Relaxed structures: CsTlSe

In CsTlSe, every Tl atom was replaced by K or In. Each began in the structure of CsTlSe, and the atoms and the lattice relaxed within its symmetry.

CsTlSe (P4/nmm), unstable to distortion according to a learned potential, relaxed in PBEsol (VASP):
{"group": "P4/nmm", "origin": 2, "cell": {"a": 5.126, "c": 8.44}, "sites": [["Cs", "2c", 0.25, 0.25, 0.6544], ["Se", "2c", 0.25, 0.25, 0.2292], ["Tl", "2a", 0.25, 0.75, 0]]}

CsTlSe (P4/nmm), unstable to distortion according to a learned potential, relaxed in r2SCAN (VASP):
{"group": "P4/nmm", "origin": 2, "cell": {"a": 5.212, "c": 8.605}, "sites": [["Cs", "2c", 0.25, 0.25, 0.6535], ["Se", "2c", 0.25, 0.25, 0.229], ["Tl", "2a", 0.25, 0.75, 0]]}

CsTlSe (P4/nmm), unstable to distortion according to a learned potential, relaxed in LDA (GPAW):
{"group": "P4/nmm", "origin": 2, "cell": {"a": 5.029, "c": 8.263}, "sites": [["Cs", "2c", 0.25, 0.25, 0.6556], ["Se", "2c", 0.25, 0.25, 0.2309], ["Tl", "2a", 0.25, 0.75, 0]]}

CsTlSe (P4/nmm), unstable to distortion according to a learned potential, relaxed in rMS-RPBEl (VASP):
{"group": "P4/nmm", "origin": 2, "cell": {"a": 5.335, "c": 8.806}, "sites": [["Cs", "2c", 0.25, 0.25, 0.6546], ["Se", "2c", 0.25, 0.25, 0.2224], ["Tl", "2a", 0.25, 0.75, 0]]}

CsTlSe (P4/nmm), unstable to distortion according to a learned potential, relaxed in SCAN (VASP):
{"group": "P4/nmm", "origin": 2, "cell": {"a": 5.214, "c": 8.527}, "sites": [["Cs", "2c", 0.25, 0.25, 0.6558], ["Se", "2c", 0.25, 0.25, 0.2282], ["Tl", "2a", 0.25, 0.75, 0]]}

CsTlSe (P4/nmm), unstable to distortion according to a learned potential, relaxed in optB88-vdW (SIESTA):
{"group": "P4/nmm", "origin": 2, "cell": {"a": 5.155, "c": 8.747}, "sites": [["Cs", "2c", 0.25, 0.25, 0.6503], ["Se", "2c", 0.25, 0.25, 0.2373], ["Tl", "2a", 0.25, 0.75, 0]]}

CsKSe (P4/nmm), relaxed in PBEsol (VASP):
{"group": "P4/nmm", "origin": 2, "cell": {"a": 5.204, "c": 8.528}, "sites": [["Cs", "2c", 0.25, 0.25, 0.6379], ["K", "2a", 0.25, 0.75, 0], ["Se", "2c", 0.25, 0.25, 0.2271]]}

CsKSe (P4/nmm), relaxed in rMS-RPBEl (VASP):
{"group": "P4/nmm", "origin": 2, "cell": {"a": 5.493, "c": 8.791}, "sites": [["Cs", "2c", 0.25, 0.25, 0.6356], ["K", "2a", 0.25, 0.75, 0], ["Se", "2c", 0.25, 0.25, 0.2226]]}

CsKSe (P4/nmm), relaxed in SCAN (VASP):
{"group": "P4/nmm", "origin": 2, "cell": {"a": 5.271, "c": 8.588}, "sites": [["Cs", "2c", 0.25, 0.25, 0.6375], ["K", "2a", 0.25, 0.75, 0], ["Se", "2c", 0.25, 0.25, 0.2243]]}

CsKSe (P4/nmm), relaxed in optB88-vdW (SIESTA):
{"group": "P4/nmm", "origin": 2, "cell": {"a": 5.212, "c": 8.601}, "sites": [["Cs", "2c", 0.25, 0.25, 0.6402], ["K", "2a", 0.25, 0.75, 0], ["Se", "2c", 0.25, 0.25, 0.2276]]}

CsInSe (P4/nmm), unstable to distortion according to a learned potential, relaxed in PBEsol (VASP):
{"group": "P4/nmm", "origin": 2, "cell": {"a": 5.069, "c": 8.5}, "sites": [["Cs", "2c", 0.25, 0.25, 0.6537], ["In", "2a", 0.25, 0.75, 0], ["Se", "2c", 0.25, 0.25, 0.229]]}

CsInSe (P4/nmm), unstable to distortion according to a learned potential, relaxed in r2SCAN (VASP):
{"group": "P4/nmm", "origin": 2, "cell": {"a": 5.158, "c": 8.671}, "sites": [["Cs", "2c", 0.25, 0.25, 0.6524], ["In", "2a", 0.25, 0.75, 0], ["Se", "2c", 0.25, 0.25, 0.2282]]}

CsInSe (P4/nmm), unstable to distortion according to a learned potential, relaxed in LDA (GPAW):
{"group": "P4/nmm", "origin": 2, "cell": {"a": 4.962, "c": 8.361}, "sites": [["Cs", "2c", 0.25, 0.25, 0.6528], ["In", "2a", 0.25, 0.75, 0], ["Se", "2c", 0.25, 0.25, 0.2317]]}

CsInSe (P4/nmm), unstable to distortion according to a learned potential, relaxed in rMS-RPBEl (VASP):
{"group": "P4/nmm", "origin": 2, "cell": {"a": 5.306, "c": 8.755}, "sites": [["Cs", "2c", 0.25, 0.25, 0.6567], ["In", "2a", 0.25, 0.75, 0], ["Se", "2c", 0.25, 0.25, 0.2197]]}

CsInSe (P4/nmm), unstable to distortion according to a learned potential, relaxed in SCAN (VASP):
{"group": "P4/nmm", "origin": 2, "cell": {"a": 5.17, "c": 8.601}, "sites": [["Cs", "2c", 0.25, 0.25, 0.6542], ["In", "2a", 0.25, 0.75, 0], ["Se", "2c", 0.25, 0.25, 0.2273]]}

CsInSe (P4/nmm), unstable to distortion according to a learned potential, relaxed in optB88-vdW (SIESTA):
{"group": "P4/nmm", "origin": 2, "cell": {"a": 5.082, "c": 8.901}, "sites": [["Cs", "2c", 0.25, 0.25, 0.6477], ["In", "2a", 0.25, 0.75, 0], ["Se", "2c", 0.25, 0.25, 0.2388]]}

CsKSe (P4/nmm), held on the lattice of CsTlSe, relaxed in HSE06 (VASP):
{"group": "P4/nmm", "origin": 2, "cell": {"a": 5.238, "c": 8.632}, "sites": [["Cs", "2c", 0.25, 0.25, 0.6377], ["K", "2a", 0.25, 0.75, 0], ["Se", "2c", 0.25, 0.25, 0.2263]]}

CsKSe (P4/nmm), held on the lattice of CsTlSe, relaxed in PBEsol (VASP):
{"group": "P4/nmm", "origin": 2, "cell": {"a": 5.126, "c": 8.44}, "sites": [["Cs", "2c", 0.25, 0.25, 0.6386], ["K", "2a", 0.25, 0.75, 0], ["Se", "2c", 0.25, 0.25, 0.2288]]}

CsKSe (P4/nmm), held on the lattice of CsTlSe, relaxed in r2SCAN (VASP):
{"group": "P4/nmm", "origin": 2, "cell": {"a": 5.212, "c": 8.605}, "sites": [["Cs", "2c", 0.25, 0.25, 0.6391], ["K", "2a", 0.25, 0.75, 0], ["Se", "2c", 0.25, 0.25, 0.2258]]}

CsKSe (P4/nmm), held on the lattice of CsTlSe, relaxed in rMS-RPBEl (VASP):
{"group": "P4/nmm", "origin": 2, "cell": {"a": 5.334, "c": 8.81}, "sites": [["Cs", "2c", 0.25, 0.25, 0.6358], ["K", "2a", 0.25, 0.75, 0], ["Se", "2c", 0.25, 0.25, 0.2258]]}

CsKSe (P4/nmm), held on the lattice of CsTlSe, relaxed in SCAN (VASP):
{"group": "P4/nmm", "origin": 2, "cell": {"a": 5.215, "c": 8.525}, "sites": [["Cs", "2c", 0.25, 0.25, 0.64], ["K", "2a", 0.25, 0.75, 0], ["Se", "2c", 0.25, 0.25, 0.2259]]}

CsKSe (P4/nmm), held on the lattice of CsTlSe, relaxed in optB88-vdW (SIESTA):
{"group": "P4/nmm", "origin": 2, "cell": {"a": 5.155, "c": 8.747}, "sites": [["Cs", "2c", 0.25, 0.25, 0.6379], ["K", "2a", 0.25, 0.75, 0], ["Se", "2c", 0.25, 0.25, 0.2284]]}
